Relaxed structures from a DFT study of interstitial Fe at the 90° Shockley partial in Si (Fd-3m)

They can include metastable forms and reference structures, such as a clean host or a free molecule. Learned potentials proposed many of the starting structures, and made any amorphous part.

The defect in the dipole's cell (FeSi576, charge +2, net moment 1.8 μB), relaxed in r2SCAN:
577
Lattice="18.8433 -18.9121 -0.0004 21.0148 18.9121 -0.0003 0 0 15.3992" pbc="T T T"
Si 16.457 -12.981 0.044
Si 23.081 -12.993 0.045
Si 18.673 -12.2 0.039
Si 25.257 -12.161 0.038
Si 11.931 -9.842 0.029
Si 7.476 -6.654 0.05
Si 9.705 -5.787 0.046
Si 31.779 -2.83 0.035
Si 30.756 3.388 0.044
Si 30.726 5.804 0.033
Si 32.956 6.673 0.042
Si 26.258 9.059 0.002
Si 28.496 9.859 0.03
Si 15.166 12.175 0.029
Si 21.755 12.213 0.035
Si 17.342 13.004 0.035
Si 23.971 12.997 0.046
Si 21.008 -16.151 0.099
Si 16.562 -15.342 0.083
Si 9.695 -3.372 0.067
Si 5.068 -2.75 0.106
Si 35.363 2.771 0.092
Si 8.648 2.894 0.129
Si 4.344 3.566 0.101
Si 17.236 15.358 0.083
Si 23.87 15.358 0.088
Si 19.417 16.165 0.092
Si 31.483 -0.51 0.244
Si 37.953 -0.388 0.181
Si 2.484 0.403 0.187
Si 35.698 0.416 0.227
Si 4.74 -0.394 0.257
Si 9.091 0.617 0.532
Si 11.36 0.627 1.424
Si 15.742 -0.395 1.692
Si 24.657 0.413 1.719
Si 26.384 -3.63 1.818
Si 13.147 -3.472 1.824
Si 19.892 -3.541 1.832
Si 15.446 -2.741 1.821
Si 22.126 -2.737 1.828
Si 28.818 -0.647 1.756
Si 22.399 -0.387 1.766
Si 18.003 0.396 1.758
Si 18.286 2.745 1.817
Si 24.971 2.755 1.83
Si 11.777 2.908 1.783
Si 27.273 3.484 1.834
Si 13.992 3.594 1.802
Si 20.521 3.551 1.831
Si 14.055 5.933 1.844
Si 21.936 -9.853 1.92
Si 15.292 -9.834 1.927
Si 28.516 -9.802 1.87
Si 17.523 -9.054 1.917
Si 24.132 -9.054 1.912
Si 30.74 -6.805 1.885
Si 17.554 -6.69 1.877
Si 24.139 -6.715 1.875
Si 26.342 -5.958 1.859
Si 32.901 -5.954 1.945
Si 13.083 -5.853 1.878
Si 19.786 -5.902 1.871
Si 28.592 -2.958 1.871
Si 20.632 5.911 1.869
Si 27.342 5.866 1.883
Si 16.259 6.704 1.864
Si 22.865 6.701 1.88
Si 9.685 6.794 1.862
Si 16.281 9.05 1.903
Si 22.9 9.065 1.918
Si 11.903 9.793 1.869
Si 25.132 9.847 1.93
Si 18.478 9.855 1.914
Si 17.694 -16.14 2.016
Si 19.894 -15.351 2.015
Si 13.09 -13.007 1.975
Si 19.782 -12.995 1.97
Si 15.318 -12.205 1.963
Si 21.981 -12.206 1.964
Si 10.815 -9.022 1.955
Si 10.826 -6.618 1.958
Si 6.319 -5.887 1.98
Si 32.802 -3.613 1.999
Si 6.245 -3.515 2.018
Si 34.955 -2.749 2.001
Si 8.466 -2.65 2.028
Si 31.955 2.685 2.012
Si 5.439 2.766 2.037
Si 34.184 3.534 2.006
Si 7.569 3.657 2.041
Si 7.506 5.988 1.97
Si 29.601 6.63 1.951
Si 29.611 9.036 1.955
Si 18.44 12.211 1.954
Si 25.108 12.218 1.966
Si 20.64 13.003 1.965
Si 20.53 15.36 2.008
Si 22.731 16.151 2.02
Si 1.413 -0.4 2.105
Si 34.565 -0.409 2.142
Si 39.021 0.413 2.098
Si 5.808 0.419 2.206
Si 32.238 0.331 2.283
Si 8.087 -0.314 2.391
Si 12.375 -0.306 3.418
Si 14.668 0.405 3.593
Si 27.894 0.383 3.625
Si 25.402 -2.761 3.743
Si 12.023 -2.647 3.74
Si 19.077 -0.399 3.691
Si 25.651 -0.409 3.653
Si 21.331 0.411 3.7
Si 14.999 2.749 3.72
Si 17.221 3.539 3.745
Si 10.774 3.756 3.733
Si 18.632 -9.842 3.848
Si 25.22 -9.832 3.843
Si 20.847 -9.054 3.84
Si 27.418 -9.059 3.799
Si 14.167 -9.045 3.848
Si 14.195 -6.665 3.808
Si 20.872 -6.694 3.802
Si 27.414 -6.741 3.786
Si 29.637 -6.079 3.796
Si 16.448 -5.901 3.797
Si 23.085 -5.896 3.796
Si 29.655 -3.78 3.783
Si 16.548 -3.538 3.753
Si 23.181 -3.54 3.759
Si 18.808 -2.751 3.754
Si 28.381 2.707 3.776
Si 21.608 2.762 3.754
Si 23.869 3.552 3.761
Si 17.326 5.897 3.785
Si 23.973 5.914 3.801
Si 10.779 6.061 3.776
Si 12.999 6.735 3.774
Si 19.54 6.699 3.797
Si 26.227 6.676 3.815
Si 13.002 9.055 3.798
Si 19.572 9.059 3.834
Si 15.193 9.845 3.825
Si 21.788 9.85 3.846
Si 21.007 -16.153 3.948
Si 16.554 -15.348 3.932
Si 16.451 -12.987 3.893
Si 23.08 -12.995 3.896
Si 18.668 -12.204 3.888
Si 25.255 -12.165 3.889
Si 11.928 -9.844 3.88
Si 7.476 -6.655 3.899
Si 9.705 -5.787 3.895
Si 9.695 -3.372 3.916
Si 35.353 2.762 3.941
Si 30.728 3.393 3.912
Si 30.716 5.807 3.893
Si 32.949 6.67 3.895
Si 26.257 9.058 3.851
Si 28.496 9.858 3.879
Si 15.158 12.185 3.866
Si 21.755 12.212 3.884
Si 17.336 13.007 3.88
Si 23.971 12.996 3.895
Si 17.218 15.361 3.923
Si 23.87 15.357 3.936
Si 19.404 16.163 3.931
Si 31.762 -2.872 3.963
Si 5.069 -2.75 3.955
Si 37.921 -0.393 4.008
Si 2.486 0.402 4.034
Si 8.649 2.894 3.979
Si 4.343 3.564 3.951
Si 4.742 -0.395 4.106
Si 35.648 0.401 4.054
Si 31.274 -0.6 4.318
Si 9.093 0.617 4.381
Si 29.048 -0.63 5.348
Si 11.361 0.627 5.273
Si 15.744 -0.395 5.544
Si 22.385 -0.387 5.632
Si 18.006 0.396 5.611
Si 24.633 0.413 5.605
Si 11.777 2.909 5.633
Si 28.518 -9.804 5.721
Si 30.738 -6.801 5.727
Si 17.553 -6.69 5.727
Si 24.155 -6.7 5.725
Si 13.083 -5.852 5.728
Si 19.784 -5.902 5.722
Si 26.36 -5.934 5.706
Si 26.417 -3.597 5.675
Si 13.146 -3.472 5.674
Si 19.891 -3.542 5.685
Si 28.631 -2.915 5.667
Si 15.446 -2.74 5.671
Si 22.125 -2.738 5.683
Si 18.287 2.746 5.668
Si 24.964 2.758 5.687
Si 27.261 3.506 5.711
Si 13.992 3.595 5.653
Si 20.523 3.551 5.683
Si 14.054 5.934 5.695
Si 20.633 5.911 5.719
Si 27.335 5.881 5.746
Si 16.259 6.707 5.711
Si 22.866 6.701 5.731
Si 9.686 6.793 5.713
Si 16.279 9.053 5.746
Si 11.904 9.797 5.724
Si 13.09 -13.01 5.824
Si 19.783 -12.994 5.818
Si 15.317 -12.206 5.812
Si 21.982 -12.202 5.813
Si 15.291 -9.835 5.777
Si 21.941 -9.847 5.77
Si 17.522 -9.054 5.767
Si 10.814 -9.021 5.806
Si 24.138 -9.044 5.762
Si 10.826 -6.617 5.809
Si 32.912 -5.978 5.803
Si 6.32 -5.888 5.829
Si 7.507 5.987 5.821
Si 29.596 6.637 5.809
Si 29.61 9.04 5.807
Si 22.9 9.064 5.767
Si 25.132 9.845 5.781
Si 18.477 9.856 5.761
Si 18.439 12.212 5.8
Si 25.109 12.217 5.815
Si 20.638 13.003 5.811
Si 20.526 15.361 5.85
Si 17.693 -16.141 5.862
Si 19.893 -15.35 5.863
Si 32.854 -3.645 5.866
Si 6.245 -3.516 5.866
Si 34.984 -2.755 5.867
Si 8.467 -2.65 5.877
Si 1.405 -0.402 5.943
Si 39.007 0.409 5.927
Si 31.958 2.668 5.864
Si 5.44 2.765 5.886
Si 34.181 3.53 5.855
Si 7.57 3.657 5.891
Si 22.728 16.15 5.863
Si 34.606 -0.409 6.017
Si 5.812 0.419 6.053
Si 8.09 -0.314 6.24
Si 32.32 0.324 6.176
Si 12.373 -0.305 7.268
Si 28.049 0.317 7.345
Si 14.667 0.406 7.443
Si 19.077 -0.398 7.548
Si 25.754 -0.398 7.478
Si 27.42 -9.053 7.647
Si 27.421 -6.734 7.633
Si 29.639 -6.056 7.635
Si 16.448 -5.9 7.647
Si 23.094 -5.888 7.644
Si 29.646 -3.752 7.615
Si 16.547 -3.537 7.603
Si 23.198 -3.531 7.609
Si 18.806 -2.75 7.605
Si 25.42 -2.74 7.592
Si 12.023 -2.646 7.59
Si 21.33 0.411 7.565
Si 14.999 2.749 7.57
Si 28.403 2.663 7.612
Si 21.608 2.763 7.609
Si 17.22 3.541 7.594
Si 23.868 3.552 7.619
Si 10.774 3.755 7.584
Si 17.325 5.899 7.632
Si 10.779 6.06 7.626
Si 12.999 6.736 7.626
Si 19.54 6.699 7.646
Si 13.003 9.056 7.649
Si 16.456 -12.983 7.742
Si 23.082 -12.993 7.744
Si 18.672 -12.2 7.737
Si 25.256 -12.162 7.738
Si 11.929 -9.842 7.729
Si 18.636 -9.838 7.697
Si 25.223 -9.828 7.691
Si 14.168 -9.044 7.697
Si 20.851 -9.049 7.689
Si 7.475 -6.653 7.75
Si 14.195 -6.664 7.658
Si 20.88 -6.689 7.651
Si 9.705 -5.786 7.745
Si 30.721 5.806 7.742
Si 23.971 5.915 7.655
Si 26.224 6.682 7.676
Si 32.951 6.672 7.744
Si 19.572 9.059 7.682
Si 26.256 9.062 7.707
Si 15.199 9.833 7.678
Si 21.787 9.85 7.695
Si 28.494 9.862 7.732
Si 15.171 12.167 7.718
Si 21.755 12.211 7.731
Si 17.344 13.001 7.732
Si 23.971 12.995 7.744
Si 21.009 -16.152 7.794
Si 16.561 -15.343 7.78
Si 9.694 -3.371 7.767
Si 31.775 -2.885 7.803
Si 5.067 -2.751 7.802
Si 35.363 2.765 7.788
Si 8.648 2.893 7.829
Si 30.733 3.392 7.757
Si 4.344 3.566 7.798
Si 17.247 15.354 7.779
Si 23.868 15.356 7.783
Si 19.423 16.162 7.785
Si 4.742 -0.395 7.949
Si 37.953 -0.391 7.862
Si 2.489 0.402 7.871
Si 35.698 0.409 7.906
Si 31.332 -0.607 8.184
Si 9.09 0.616 8.232
Si 11.359 0.626 9.124
Si 29.088 -0.616 9.195
Si 15.74 -0.395 9.394
Si 24.7 0.405 9.435
Si 26.435 -3.585 9.522
Si 13.146 -3.472 9.524
Si 19.896 -3.538 9.532
Si 28.652 -2.897 9.523
Si 15.445 -2.74 9.521
Si 22.13 -2.733 9.527
Si 22.429 -0.385 9.477
Si 18 0.398 9.463
Si 18.285 2.748 9.518
Si 24.981 2.752 9.535
Si 11.777 2.908 9.483
Si 27.282 3.478 9.549
Si 13.991 3.594 9.503
Si 20.521 3.552 9.535
Si 14.055 5.932 9.545
Si 15.295 -9.83 9.626
Si 21.946 -9.842 9.619
Si 28.519 -9.799 9.569
Si 17.526 -9.05 9.616
Si 24.142 -9.038 9.61
Si 30.737 -6.784 9.568
Si 17.557 -6.687 9.576
Si 24.162 -6.693 9.573
Si 32.922 -5.989 9.648
Si 13.082 -5.852 9.578
Si 19.789 -5.898 9.57
Si 26.367 -5.923 9.551
Si 20.632 5.912 9.57
Si 27.345 5.862 9.592
Si 16.26 6.702 9.562
Si 22.864 6.701 9.583
Si 9.686 6.796 9.562
Si 16.284 9.047 9.599
Si 22.899 9.066 9.619
Si 11.902 9.81 9.57
Si 25.131 9.847 9.635
Si 18.48 9.852 9.612
Si 18.445 12.207 9.65
Si 17.702 -16.136 9.71
Si 19.9 -15.346 9.711
Si 13.097 -13.004 9.672
Si 19.788 -12.989 9.667
Si 15.324 -12.201 9.661
Si 21.986 -12.198 9.662
Si 10.814 -9.02 9.655
Si 10.825 -6.617 9.658
Si 6.318 -5.886 9.68
Si 32.874 -3.661 9.698
Si 6.242 -3.514 9.717
Si 34.999 -2.757 9.711
Si 8.464 -2.65 9.727
Si 31.973 2.676 9.706
Si 5.438 2.766 9.735
Si 34.194 3.538 9.702
Si 7.568 3.658 9.741
Si 7.506 5.989 9.67
Si 29.599 6.637 9.656
Si 29.61 9.04 9.656
Si 25.107 12.218 9.667
Si 20.644 13.001 9.662
Si 20.537 15.358 9.704
Si 22.736 16.15 9.716
Si 1.429 -0.399 9.789
Si 39.048 0.417 9.769
Si 34.657 -0.406 9.856
Si 5.803 0.419 9.903
Si 32.389 0.34 10.003
Si 8.084 -0.314 10.09
Si 12.371 -0.306 11.119
Si 28.096 0.306 11.236
Si 25.783 -0.399 11.344
Si 14.664 0.405 11.293
Si 25.413 -2.736 11.43
Si 12.022 -2.647 11.44
Si 19.084 -0.397 11.391
Si 21.342 0.409 11.399
Si 14.998 2.748 11.42
Si 17.219 3.541 11.445
Si 10.773 3.755 11.433
Si 18.639 -9.835 11.546
Si 25.225 -9.824 11.54
Si 14.17 -9.041 11.546
Si 20.853 -9.046 11.538
Si 27.423 -9.047 11.495
Si 14.196 -6.662 11.507
Si 20.882 -6.687 11.5
Si 27.425 -6.725 11.478
Si 29.643 -6.04 11.483
Si 16.45 -5.899 11.496
Si 23.096 -5.885 11.492
Si 29.677 -3.731 11.472
Si 16.549 -3.536 11.452
Si 23.194 -3.528 11.454
Si 18.809 -2.749 11.452
Si 28.42 2.66 11.47
Si 21.613 2.761 11.456
Si 23.876 3.547 11.464
Si 17.324 5.899 11.486
Si 23.975 5.91 11.503
Si 10.779 6.06 11.474
Si 12.998 6.738 11.473
Si 19.539 6.7 11.498
Si 26.231 6.668 11.522
Si 13.002 9.059 11.494
Si 19.572 9.06 11.535
Si 15.201 9.83 11.529
Si 21.787 9.852 11.547
Si 21.008 -16.151 11.647
Si 16.572 -15.336 11.628
Si 16.463 -12.977 11.591
Si 23.083 -12.992 11.594
Si 18.678 -12.196 11.586
Si 25.257 -12.159 11.588
Si 11.932 -9.839 11.578
Si 7.474 -6.654 11.599
Si 9.704 -5.787 11.595
Si 9.693 -3.372 11.616
Si 31.815 -2.886 11.63
Si 35.378 2.773 11.634
Si 30.746 3.4 11.598
Si 4.344 3.567 11.65
Si 30.727 5.811 11.587
Si 32.957 6.677 11.593
Si 26.259 9.053 11.555
Si 28.495 9.86 11.581
Si 15.176 12.163 11.567
Si 21.754 12.213 11.585
Si 17.349 12.998 11.58
Si 23.97 12.998 11.597
Si 17.249 15.35 11.628
Si 23.87 15.359 11.637
Si 19.428 16.162 11.635
Si 5.068 -2.749 11.655
Si 37.998 -0.387 11.696
Si 2.483 0.403 11.733
Si 35.769 0.423 11.725
Si 8.647 2.894 11.678
Si 4.739 -0.394 11.806
Si 31.448 -0.596 11.984
Si 9.088 0.616 12.081
Si 29.258 -0.649 13.035
Si 11.357 0.626 12.974
Si 15.742 -0.396 13.241
Si 22.416 -0.388 13.321
Si 18.004 0.396 13.306
Si 24.681 0.404 13.274
Si 11.776 2.908 13.333
Si 28.519 -9.801 13.416
Si 30.744 -6.79 13.406
Si 17.557 -6.685 13.426
Si 24.158 -6.695 13.422
Si 13.083 -5.852 13.427
Si 19.789 -5.898 13.419
Si 26.363 -5.924 13.397
Si 26.402 -3.585 13.365
Si 13.146 -3.472 13.373
Si 19.895 -3.539 13.382
Si 28.61 -2.897 13.359
Si 15.445 -2.741 13.37
Si 22.13 -2.736 13.376
Si 18.286 2.746 13.367
Si 24.981 2.748 13.386
Si 27.287 3.465 13.403
Si 13.99 3.594 13.352
Si 20.522 3.551 13.381
Si 14.054 5.933 13.393
Si 20.632 5.911 13.419
Si 27.347 5.854 13.446
Si 16.259 6.705 13.415
Si 22.865 6.701 13.43
Si 9.686 6.795 13.411
Si 11.904 9.803 13.419
Si 13.109 -12.99 13.521
Si 19.786 -12.991 13.519
Si 15.332 -12.192 13.51
Si 21.985 -12.199 13.513
Si 15.298 -9.825 13.476
Si 21.944 -9.844 13.469
Si 10.815 -9.021 13.505
Si 17.528 -9.048 13.466
Si 24.141 -9.04 13.46
Si 10.826 -6.618 13.508
Si 32.927 -5.991 13.497
Si 6.319 -5.887 13.53
Si 32.865 -3.664 13.541
Si 32.001 2.701 13.536
Si 34.212 3.558 13.549
Si 7.506 5.989 13.519
Si 29.601 6.634 13.503
Si 29.611 9.038 13.505
Si 16.281 9.05 13.454
Si 22.9 9.065 13.468
Si 25.131 9.847 13.481
Si 18.478 9.855 13.464
Si 18.442 12.21 13.505
Si 25.108 12.218 13.516
Si 20.64 13.004 13.515
Si 17.697 -16.137 13.564
Si 19.897 -15.348 13.564
Si 6.244 -3.514 13.568
Si 34.999 -2.759 13.559
Si 8.466 -2.65 13.577
Si 39.022 0.414 13.643
Si 5.439 2.766 13.586
Si 7.569 3.658 13.591
Si 20.532 15.362 13.559
Si 22.733 16.153 13.57
Si 1.414 -0.398 13.654
Si 34.753 -0.397 13.664
Si 5.806 0.419 13.755
Si 32.543 0.39 13.757
Si 8.085 -0.314 13.941
Si 12.373 -0.306 14.967
Si 28.057 0.287 15.051
Si 14.667 0.405 15.142
Si 19.078 -0.398 15.238
Si 25.748 -0.404 15.184
Si 21.332 0.41 15.244
Si 27.422 -9.055 15.344
Si 20.876 -6.691 15.349
Si 27.404 -6.732 15.33
Si 29.643 -6.106 15.341
Si 16.449 -5.9 15.346
Si 23.09 -5.893 15.342
Si 29.633 -3.81 15.321
Si 16.548 -3.537 15.301
Si 23.188 -3.536 15.307
Si 18.808 -2.75 15.302
Si 25.407 -2.746 15.29
Si 12.023 -2.647 15.29
Fe 29.524 -1.526 15.29
Si 28.435 2.636 15.324
Si 14.998 2.749 15.269
Si 21.609 2.762 15.303
Si 17.22 3.54 15.294
Si 23.87 3.55 15.308
Si 10.774 3.756 15.283
Si 17.325 5.897 15.335
Si 10.779 6.06 15.325
Si 12.999 6.735 15.322
Si 19.539 6.7 15.347
Si 13.003 9.056 15.344
Si 18.635 -9.839 15.397
Si 25.221 -9.827 15.39
Si 20.85 -9.05 15.389
Si 14.169 -9.043 15.397
Si 14.195 -6.663 15.357
Si 23.973 5.913 15.351
Si 26.227 6.677 15.364
Si 19.572 9.06 15.385
Si 15.198 9.838 15.383
Si 21.787 9.851 15.396
